Relaxed surfaces of Co7Pt6 (R-3m)

Miller indices refer to the conventional cell with roughly a = 4.8 Å, c = 26.2 Å. A slab's termination, or an adsorbate's site, needn't be the most stable one. Unless it was free, the lattice is the bulk crystal's, which may come from another functional.

A (10-14) slab (21 Co and 18 Pt atoms, net moment 48.8 μB), relaxed in r2SCAN with the first 16 atoms held:
39
Lattice="4.7534 0 0 0 10.2665 0 0 0 24.4579" pbc="T T F"
Pt 0 1.806 10.39
Co 1.194 7.914 10.589
Co 3.56 7.914 10.589
Co 0 5.865 11.07
Co 1.194 3.816 11.551
Co 3.56 3.816 11.551
Pt 0 9.924 11.75
Pt 2.377 1.415 12.261
Co 2.377 9.01 12.321
Pt 2.377 6.299 12.419
Pt 0 7.632 13.199
Co 0 4.921 13.298
Pt 0 2.249 13.357
Pt 2.377 4.007 13.869
Co 1.183 10.115 14.068
Co 3.57 10.115 14.068
Co 1.223 5.689 7.281
Co 3.53 5.689 7.281
Co 2.377 3.661 7.727
Co 1.161 1.514 8.103
Co 3.592 1.514 8.103
Pt 2.377 7.889 8.298
Pt 0 4.002 8.774
Co 0 6.875 8.804
Pt 0 9.466 8.791
Co 2.377 2.663 9.8
Pt 2.377 5.472 9.761
Pt 2.377 0.003 9.869
Co 2.377 8.021 14.513
Co 1.188 6.048 14.984
Co 3.565 6.048 14.984
Pt 2.377 1.88 15.342
Pt 0 3.526 15.735
Co 0 0.89 15.9
Pt 0 8.378 15.894
Pt 2.377 9.703 16.332
Pt 2.377 4.529 16.645
Co 2.377 7.143 16.8
Pt 0 5.87 17.145

A (20-25) slab (42 Co and 36 Pt atoms, net moment 98.8 μB), relaxed in r2SCAN:
78
Lattice="4.7534 0 0 -2.3767 18.6593 0 0 0 24.8056" pbc="T T F"
Pt 0.011 1.073 7.354
Pt 0.008 15.9 7.438
Pt 2.38 11.582 7.518
Co 2.39 14.381 7.506
Co 0.012 18.526 7.498
Co 1.152 9.233 7.551
Co 3.567 9.152 7.556
Co 1.223 4.897 7.714
Co 3.577 4.86 7.682
Co 0.033 7.091 7.675
Pt 0.016 13.299 7.893
Pt 2.388 2.467 8.005
Pt 2.387 17.097 8.209
Pt 2.377 7.199 8.816
Pt -0.001 10.983 9.022
Pt 0.013 3.13 9.196
Co 2.382 9.91 9.45
Co 1.206 0.588 9.475
Co 3.562 0.589 9.473
Co -1.192 14.977 9.526
Co 1.209 14.976 9.524
Co -0.023 5.726 9.579
Co 0.01 17.191 9.565
Pt 2.367 4.742 10.036
Pt -0.016 8.415 10.044
Pt 2.387 12.569 9.967
Pt 2.389 2.375 11.009
Pt 2.383 17.343 11.009
Pt 0.006 13.161 11.114
Co 0.008 1.352 11.36
Co 2.358 8.575 11.408
Co -1.182 10.689 11.376
Co 1.176 10.691 11.376
Co 1.165 6.474 11.506
Co 3.557 6.483 11.501
Co 0.008 15.786 11.475
Pt 0.001 3.971 11.794
Pt 2.383 14.787 11.884
Pt 0.006 18.498 11.975
Pt -0.006 8.734 12.831
Pt 2.371 12.445 12.921
Pt 2.376 4.602 13.012
Co 1.212 2.099 13.3
Co 3.573 2.09 13.305
Co -0.008 11.446 13.33
Co 2.368 7.221 13.445
Co -1.176 16.541 13.429
Co 1.182 16.544 13.429
Co -2.358 18.657 13.397
Pt -0.006 14.072 13.692
Pt -0.012 6.197 13.797
Pt 2.37 9.889 13.797
Pt 2.392 0.157 14.762
Pt 0.01 3.831 14.77
Pt 2.366 14.664 14.839
Co 2.399 2.846 15.226
Co -0.01 10.041 15.241
Co 1.171 7.985 15.33
Co 3.568 7.984 15.332
Co -1.209 12.256 15.281
Co 1.192 12.255 15.28
Co 2.372 17.322 15.356
Pt 2.364 5.443 15.609
Pt 0.001 16.249 15.784
Pt -0.001 1.374 15.989
Pt 2.367 10.136 16.597
Pt -0.011 6.106 16.801
Pt -0.016 13.933 16.913
Co 2.344 1.482 17.13
Co 1.154 3.676 17.092
Co 3.553 3.713 17.124
Co 1.186 18.081 17.25
Co -0.012 8.706 17.307
Co 2.363 12.851 17.299
Pt 2.373 15.651 17.288
Co -1.152 17.999 17.255
Pt -0.008 11.333 17.368
Pt 2.366 7.5 17.451

A (01-18) slab (28 Co and 24 Pt atoms, net moment 65.8 μB), relaxed in r2SCAN with the first 21 atoms held:
52
Lattice="4.7534 0 0 0 13.9922 0 0 0 23.8654" pbc="T T F"
Co 1.194 6.84 10.227
Co 3.56 6.84 10.227
Pt 0 9.466 10.235
Co 2.377 13.077 10.368
Pt 0 2.653 10.467
Pt 2.377 4.555 10.66
Pt 0 13.741 11.218
Pt 2.377 1.65 11.411
Co 0 5.218 11.509
Pt 2.377 8.829 11.643
Co 1.183 11.455 11.65
Co 3.57 11.455 11.65
Co 0 7.533 12.215
Co 1.183 3.611 12.78
Co 3.57 3.611 12.78
Pt 2.377 6.236 12.788
Co 0 9.847 12.921
Pt 2.377 13.416 13.019
Pt 0 1.325 13.213
Pt 2.377 10.511 13.77
Pt 0 12.413 13.963
Co 0 13.652 7.336
Co 1.15 10.139 7.74
Co 3.604 10.139 7.74
Co 0 2.416 7.843
Pt 2.377 12.604 7.853
Pt 2.377 6 8.146
Pt 0 7.653 8.077
Pt 2.377 2.945 8.607
Pt 0 4.869 8.838
Co 2.377 8.465 8.792
Co 1.202 0.728 9.039
Co 3.551 0.728 9.039
Pt 0 11.967 9.195
Co 2.377 10.711 9.709
Co 2.377 1.951 14.045
Pt 0 5.634 14.205
Co 1.191 8.187 14.192
Co 3.562 8.187 14.192
Co 2.377 4.348 14.696
Pt 0 3.007 15.287
Co 1.172 0.423 15.454
Co 3.581 0.423 15.454
Co 2.377 6.592 15.641
Pt 0 10.161 15.555
Pt 2.377 12.178 15.796
Pt 2.377 9.055 16.265
Pt 0 7.408 16.362
Pt 2.377 2.588 16.508
Co 0 12.604 16.496
Co 1.141 4.919 16.662
Co 3.613 4.919 16.662

A (02-21) slab (35 Co and 30 Pt atoms, net moment 82.2 μB), relaxed in r2SCAN with the first 21 atoms held:
65
Lattice="4.7534 0 0 -2.3767 17.4064 0 0 0 24.1421" pbc="T T F"
Pt 0 5.376 10.288
Co 2.377 6.45 10.379
Co -1.194 15.153 10.37
Co 1.194 15.153 10.37
Pt 0 8.079 10.502
Pt 0 12.816 10.876
Co 0 17.082 11.214
Pt 2.377 3.941 11.551
Pt 2.377 8.678 11.926
Co 0 10.308 12.049
Co 1.183 1.604 12.058
Co 3.57 1.604 12.058
Pt 2.377 11.382 12.139
Pt 2.377 13.916 12.34
Co 1.194 6.288 12.422
Co 3.56 6.288 12.422
Co 0 14.99 12.431
Pt 2.377 16.62 12.554
Pt 0 3.951 12.928
Co 0 8.216 13.266
Pt 0 12.482 13.603
Co 0 0.087 7.355
Pt 0 4.294 7.711
Co 1.173 2.039 7.932
Co 3.581 2.039 7.932
Co 2.377 10.569 7.883
Pt 0 9.026 8.043
Pt 0 11.705 8.121
Co 1.157 6.637 8.274
Co 3.596 6.637 8.274
Co 2.377 15.35 8.304
Pt 0 14.292 8.357
Pt 0 17.053 8.412
Pt 2.377 4.346 8.745
Co 2.377 8.531 9.137
Pt 2.377 12.848 9.268
Pt 0 0.114 9.935
Co 2.377 1.789 9.942
Co -1.196 10.494 9.975
Co 1.196 10.494 9.975
Pt 0 2.828 10.151
Pt 0 17.272 13.851
Co -1.198 10.144 14.125
Co 1.198 10.144 14.125
Co 0 1.467 14.153
Pt 2.377 2.538 14.151
Pt 2.377 5.084 14.324
Co 0 6.097 14.514
Co -1.2 14.826 14.493
Co 1.2 14.826 14.493
Pt 2.377 7.77 14.601
Pt 2.377 12.436 15.222
Co 2.377 16.806 15.338
Pt 0 3.616 15.746
Pt 0 8.345 15.891
Pt 0 11.036 16.136
Co 1.225 1.334 16.216
Co 3.529 1.334 16.216
Co 2.377 9.88 16.211
Pt 0 13.64 16.351
Pt 0 16.348 16.359
Co 1.212 6.046 16.49
Co 3.542 6.046 16.49
Co 2.377 14.748 16.573
Pt 2.377 3.741 16.742
